Relaxed structures from a DFT study of TaCl5 adsorbed on hydroxylated hexagonal La2O3(0001), with 10.0 OH per nm²

They can include metastable forms and reference structures, such as a clean host or a free molecule. Learned potentials proposed many of the starting structures, and made any amorphous part.

A slab (Cl5H12La36O60Ta), relaxed in r2SCAN+rVV10 with the first 45 atoms held:
114
Lattice="11.7859 0 0 -5.893 10.2069 0 0 0 33" pbc="T T F"
O 1.963 1.134 5
O 5.891 1.134 5
O 9.82 1.134 5
O -0.001 4.536 5
O 3.927 4.536 5
O 7.856 4.536 5
O -1.966 7.938 5
O 1.963 7.938 5
O 5.891 7.938 5
La -0.001 2.267 5.603
La 3.928 2.267 5.603
La 7.856 2.267 5.603
La -1.965 5.67 5.603
La 1.963 5.67 5.603
La 5.892 5.67 5.603
La -3.93 9.072 5.603
La -0.001 9.072 5.603
La 3.928 9.072 5.603
O 3.926 0 7.106
O 7.855 0 7.106
O 11.784 0 7.106
O 1.962 3.402 7.106
O 5.891 3.402 7.106
O 9.82 3.402 7.106
O -0.002 6.805 7.106
O 3.926 6.805 7.106
O 7.855 6.805 7.106
La 1.96 1.131 8.585
La 5.888 1.131 8.585
La 9.817 1.131 8.585
La -0.005 4.533 8.585
La 3.924 4.533 8.585
La 7.853 4.533 8.585
La -1.969 7.936 8.585
La 1.96 7.936 8.585
La 5.888 7.936 8.585
O -0.004 2.265 9.241
O 3.924 2.265 9.241
O 7.853 2.265 9.241
O -1.968 5.668 9.241
O 1.96 5.668 9.241
O 5.889 5.668 9.241
O -3.933 9.07 9.241
O -0.004 9.07 9.241
O 3.924 9.07 9.241
O 5.871 1.048 11.009
O 1.907 1.175 11.001
O 9.878 1.153 11.005
O 5.887 7.939 10.984
O 3.968 4.573 11.119
O 7.814 4.58 11.11
O -1.931 7.878 11.124
O 1.926 7.916 11.119
O -0.005 4.567 11.188
La 3.92 2.209 11.641
La -0.016 2.232 11.749
La 7.87 2.209 11.674
La 2.017 5.666 11.749
La 5.893 5.774 11.732
La -3.972 9.097 11.743
La -0.017 9.068 11.662
La -2.026 5.62 11.788
La 3.968 9.102 11.757
O 5.893 2.839 13.128
O 2.345 3.329 13.127
O 5.917 10.092 13.208
O 3.572 0.195 13.327
O 9.333 3.186 13.251
O -4.016 7.222 13.332
O 4.026 7.166 13.292
O 8.194 0.175 13.395
H 1.481 3.292 13.629
H 5.865 3.667 13.665
O -0.049 8.709 13.993
O -1.652 5.793 14.233
O 1.634 5.845 14.191
O 5.895 5.218 14.263
O 0.238 2.617 14.39
La 5.845 0.827 14.743
La 9.873 1.418 14.725
La 2.034 1.128 14.83
La 8.102 4.61 14.831
La 3.689 4.814 14.818
La 5.876 7.724 14.791
La 2.038 8.109 14.924
La -2.074 7.981 14.967
O 4.049 2.483 15.41
La -0.003 4.781 15.528
O 7.491 2.378 15.599
O 4.238 9.427 15.694
O -4.318 9.228 15.8
O 3.934 6.715 16.23
O -1.931 3.461 16.288
O 7.953 6.517 16.284
O -0.015 7.135 16.336
O -1.695 10.041 16.285
H 4.102 2.442 16.382
O 1.388 9.921 16.416
H 7.631 2.084 16.508
H 4.049 9.307 16.632
H -4.137 9.252 16.746
O 2.19 4.203 16.764
H 0.79 9.596 17.098
H 4.141 0.12 17.203
H -1.92 3.379 17.247
H 7.894 6.541 17.243
H 3.826 6.58 17.181
H 0.005 7.165 17.298
Cl 1.078 1.623 17.704
Cl 4.264 2.693 18.526
Ta 2.125 3.767 18.537
Cl -0.111 4.734 18.632
Cl 3.063 5.762 19.313
Cl 1.697 2.882 20.692

A slab (Cl5H12La36O60Ta), relaxed in r2SCAN+rVV10 with the first 45 atoms held:
114
Lattice="11.7859 0 0 -5.893 10.2069 0 0 0 33" pbc="T T F"
O 1.963 1.134 5
O 5.891 1.134 5
O 9.82 1.134 5
O -0.001 4.536 5
O 3.927 4.536 5
O 7.856 4.536 5
O -1.966 7.938 5
O 1.963 7.938 5
O 5.891 7.938 5
La -0.001 2.267 5.603
La 3.928 2.267 5.603
La 7.856 2.267 5.603
La -1.965 5.67 5.603
La 1.963 5.67 5.603
La 5.892 5.67 5.603
La -3.93 9.072 5.603
La -0.001 9.072 5.603
La 3.928 9.072 5.603
O 3.926 0 7.106
O 7.855 0 7.106
O 11.784 0 7.106
O 1.962 3.402 7.106
O 5.891 3.402 7.106
O 9.82 3.402 7.106
O -0.002 6.805 7.106
O 3.926 6.805 7.106
O 7.855 6.805 7.106
La 1.96 1.131 8.585
La 5.888 1.131 8.585
La 9.817 1.131 8.585
La -0.005 4.533 8.585
La 3.924 4.533 8.585
La 7.853 4.533 8.585
La -1.969 7.936 8.585
La 1.96 7.936 8.585
La 5.888 7.936 8.585
O -0.004 2.265 9.241
O 3.924 2.265 9.241
O 7.853 2.265 9.241
O -1.968 5.668 9.241
O 1.96 5.668 9.241
O 5.889 5.668 9.241
O -3.933 9.07 9.241
O -0.004 9.07 9.241
O 3.924 9.07 9.241
O 5.871 1.04 11.014
O 1.91 1.185 11.03
O 9.877 1.188 11.015
O 5.88 7.929 10.951
O 3.961 4.573 11.085
O 7.773 4.572 11.079
O -1.906 7.866 11.142
O 1.943 7.889 11.161
O 0.022 4.567 11.307
La 3.914 2.234 11.684
La 7.849 2.216 11.687
La -2.058 5.611 11.745
La 5.874 5.777 11.727
La -3.974 9.094 11.694
La 0.007 9.065 11.672
La 4.001 9.134 11.727
La -0.02 2.222 11.798
La 2.067 5.632 11.829
O -5.712 9.984 13.12
O 5.87 2.753 13.201
O 9.186 3.274 13.322
O -4.049 7.109 13.26
O 4.042 7.33 13.291
O 3.616 0.047 13.377
O 8.146 0.253 13.4
O 2.55 3.223 13.381
H 5.824 3.619 13.678
O 0.067 8.616 14.034
O -1.614 5.882 14.145
O 5.748 5.177 14.237
O -0.124 2.426 14.331
O 1.779 5.787 14.318
La 1.872 1.262 14.65
La -2.142 8.068 14.724
La 5.902 0.752 14.771
La 8.022 4.725 14.773
La 5.909 7.758 14.756
La 2.232 8.066 14.832
La 9.579 1.466 14.94
La 3.697 4.519 15.076
La -0.037 4.591 15.151
O 4.439 9.469 15.626
O 4.095 2.135 15.684
O 7.268 2.579 15.7
O -4.131 9.342 15.756
O 7.906 6.638 16.209
O 3.967 6.721 16.206
O -2.059 3.688 16.272
O 1.832 10.085 16.271
O 1.684 3.205 16.49
H 4.176 9.374 16.549
O -1.065 9.45 16.496
H 4.024 2 16.639
H 7.428 2.462 16.642
O 0.324 7.326 16.594
H -0.182 8.205 16.733
H -4.096 9.306 16.718
H -1.977 3.654 17.23
H 3.968 6.644 17.166
H -3.841 6.729 17.165
H -1.579 9.817 17.223
H 1.456 9.996 17.151
H 0.398 6.894 17.455
Cl -0.34 1.5 18.022
Ta 1.558 2.948 18.296
Cl 2.872 0.957 18.439
Cl 3.591 4.278 18.409
Cl 0.057 4.864 18.372
Cl 1.428 3.028 20.66

A slab (Cl5H12La36O60Ta), relaxed in r2SCAN+rVV10 with the first 45 atoms held:
114
Lattice="11.7859 0 0 -5.893 10.2069 0 0 0 33" pbc="T T F"
O 1.963 1.134 5
O 5.891 1.134 5
O 9.82 1.134 5
O -0.001 4.536 5
O 3.927 4.536 5
O 7.856 4.536 5
O -1.966 7.938 5
O 1.963 7.938 5
O 5.891 7.938 5
La -0.001 2.267 5.603
La 3.928 2.267 5.603
La 7.856 2.267 5.603
La -1.965 5.67 5.603
La 1.963 5.67 5.603
La 5.892 5.67 5.603
La -3.93 9.072 5.603
La -0.001 9.072 5.603
La 3.928 9.072 5.603
O 3.926 0 7.106
O 7.855 0 7.106
O 11.784 0 7.106
O 1.962 3.402 7.106
O 5.891 3.402 7.106
O 9.82 3.402 7.106
O -0.002 6.805 7.106
O 3.926 6.805 7.106
O 7.855 6.805 7.106
La 1.96 1.131 8.585
La 5.888 1.131 8.585
La 9.817 1.131 8.585
La -0.005 4.533 8.585
La 3.924 4.533 8.585
La 7.853 4.533 8.585
La -1.969 7.936 8.585
La 1.96 7.936 8.585
La 5.888 7.936 8.585
O -0.004 2.265 9.241
O 3.924 2.265 9.241
O 7.853 2.265 9.241
O -1.968 5.668 9.241
O 1.96 5.668 9.241
O 5.889 5.668 9.241
O -3.933 9.07 9.241
O -0.004 9.07 9.241
O 3.924 9.07 9.241
O 5.888 7.914 10.933
O 5.874 1.055 11.017
O 1.917 1.176 11.013
O 9.865 1.175 11.015
O 3.981 4.551 11.104
O 7.789 4.556 11.094
O -1.891 7.901 11.137
O 1.915 7.924 11.141
O -0.015 4.552 11.327
La 3.893 2.23 11.692
La 7.869 2.217 11.702
La -2.063 5.645 11.735
La 2.038 5.65 11.726
La 5.887 5.774 11.718
La -3.99 9.1 11.704
La 0.006 9.097 11.7
La 4.011 9.118 11.724
La -0.007 2.18 11.831
O 5.965 9.934 13.027
O 5.869 2.725 13.226
O -4.01 7.166 13.246
O 2.347 3.251 13.301
O 9.344 3.273 13.322
O 4.046 7.22 13.262
O 3.589 0.124 13.444
O 8.138 0.232 13.421
H 5.875 3.593 13.703
O 1.664 5.939 14.077
O -1.631 5.954 14.137
O -0.006 8.745 14.144
O 5.866 5.185 14.197
O -0.06 2.214 14.448
La 5.9 7.737 14.727
La 1.989 1.289 14.798
La -0.005 4.495 14.845
La 3.644 4.714 14.793
La 8.098 4.736 14.792
La -2.168 8.088 14.784
La 2.169 8.109 14.806
La 5.867 0.836 14.904
La 9.595 1.413 14.946
O 4.068 2.434 15.605
O 7.435 2.569 15.681
O -4.22 9.292 15.671
O 4.425 9.445 15.684
O 7.873 6.611 16.176
O 3.945 6.72 16.165
O -1.835 3.704 16.298
O 1.744 10.02 16.31
O 1.826 4.307 16.5
H 4.096 2.403 16.572
H 7.389 2.455 16.64
H -4.169 9.234 16.634
H 4.124 9.255 16.58
O 0.725 6.745 16.666
O -1.484 9.774 16.664
H 1.234 5.919 16.886
H 3.896 6.649 17.123
H -3.823 6.892 17.094
H 1.494 9.977 17.24
H 1.905 3.742 17.276
H -1.942 3.777 17.251
H 0.49 7.191 17.498
Cl 2.23 1.288 17.946
Cl 5.662 1.8 18.263
Ta -1.681 10.065 18.457
Cl -3.17 8.243 18.792
Cl 0.176 8.724 19.092
Cl 3.871 0.538 20.709

A slab (H12La36O60), relaxed in r2SCAN+rVV10 with the first 45 atoms held:
108
Lattice="11.7859 0 0 -5.893 10.2069 0 0 0 29" pbc="T T F"
O 1.963 1.134 5
O 5.891 1.134 5
O 9.82 1.134 5
O -0.001 4.536 5
O 3.927 4.536 5
O 7.856 4.536 5
O -1.966 7.938 5
O 1.963 7.938 5
O 5.891 7.938 5
La -0.001 2.267 5.603
La 3.928 2.267 5.603
La 7.856 2.267 5.603
La -1.965 5.67 5.603
La 1.963 5.67 5.603
La 5.892 5.67 5.603
La -3.93 9.072 5.603
La -0.001 9.072 5.603
La 3.928 9.072 5.603
O 3.926 0 7.106
O 7.855 0 7.106
O 11.784 0 7.106
O 1.962 3.402 7.106
O 5.891 3.402 7.106
O 9.82 3.402 7.106
O -0.002 6.805 7.106
O 3.926 6.805 7.106
O 7.855 6.805 7.106
La 1.96 1.131 8.585
La 5.888 1.131 8.585
La 9.817 1.131 8.585
La -0.005 4.533 8.585
La 3.924 4.533 8.585
La 7.853 4.533 8.585
La -1.969 7.936 8.585
La 1.96 7.936 8.585
La 5.888 7.936 8.585
O -0.004 2.265 9.241
O 3.924 2.265 9.241
O 7.853 2.265 9.241
O -1.968 5.668 9.241
O 1.96 5.668 9.241
O 5.889 5.668 9.241
O -3.933 9.07 9.241
O -0.004 9.07 9.241
O 3.924 9.07 9.241
O 5.882 1.046 11.007
O 1.905 1.177 11.017
O 9.863 1.163 11.02
O 5.911 7.931 10.987
O 3.99 4.576 11.106
O 7.818 4.597 11.11
O 1.9 7.888 11.109
O -0.013 4.564 11.208
O -1.951 7.897 11.162
La -0.016 2.237 11.724
La 3.938 2.207 11.656
La 7.854 2.228 11.668
La -0.004 9.065 11.664
La 3.948 9.076 11.736
La -2.029 5.621 11.818
La 2.035 5.651 11.756
La 5.887 5.771 11.758
La -3.992 9.124 11.767
O 2.427 3.37 13.149
O 5.899 2.84 13.167
O 5.677 9.938 13.231
O 9.253 3.196 13.299
O 4.02 7.161 13.314
O 8.12 0.112 13.357
O 3.644 0.39 13.442
O -4.001 7.413 13.414
H 1.532 3.267 13.571
H 5.9 3.698 13.672
O -0.095 8.644 14.001
O 0.225 2.507 14.213
O 1.623 5.873 14.161
O 5.992 5.221 14.256
O -1.744 5.76 14.262
La 9.954 1.318 14.594
La 5.902 0.802 14.711
La 5.858 7.836 14.782
La 3.698 4.785 14.9
La -2.114 7.96 14.949
La 2.018 8.069 14.883
La 8.123 4.513 14.955
La 2.236 1.433 15.088
La 0.1 4.65 15.463
O 7.724 2.172 15.703
O 4.558 2.586 15.688
O 4.089 9.434 15.785
O -4.511 9.528 15.903
O 2.066 3.588 16.098
O 7.883 6.63 16.294
O 3.885 6.7 16.305
O -1.775 10.041 16.337
O -1.745 3.407 16.415
O -0.032 7.005 16.421
H 7.708 1.637 16.511
O 1.243 9.793 16.512
H 4.288 2.587 16.613
H -4.098 9.299 16.742
H 3.805 9.34 16.7
H 0.549 9.28 16.941
H 9.6 3.039 17.184
H -1.453 10.201 17.228
H 7.831 6.656 17.254
H 3.845 6.757 17.262
H -0.011 7.13 17.374
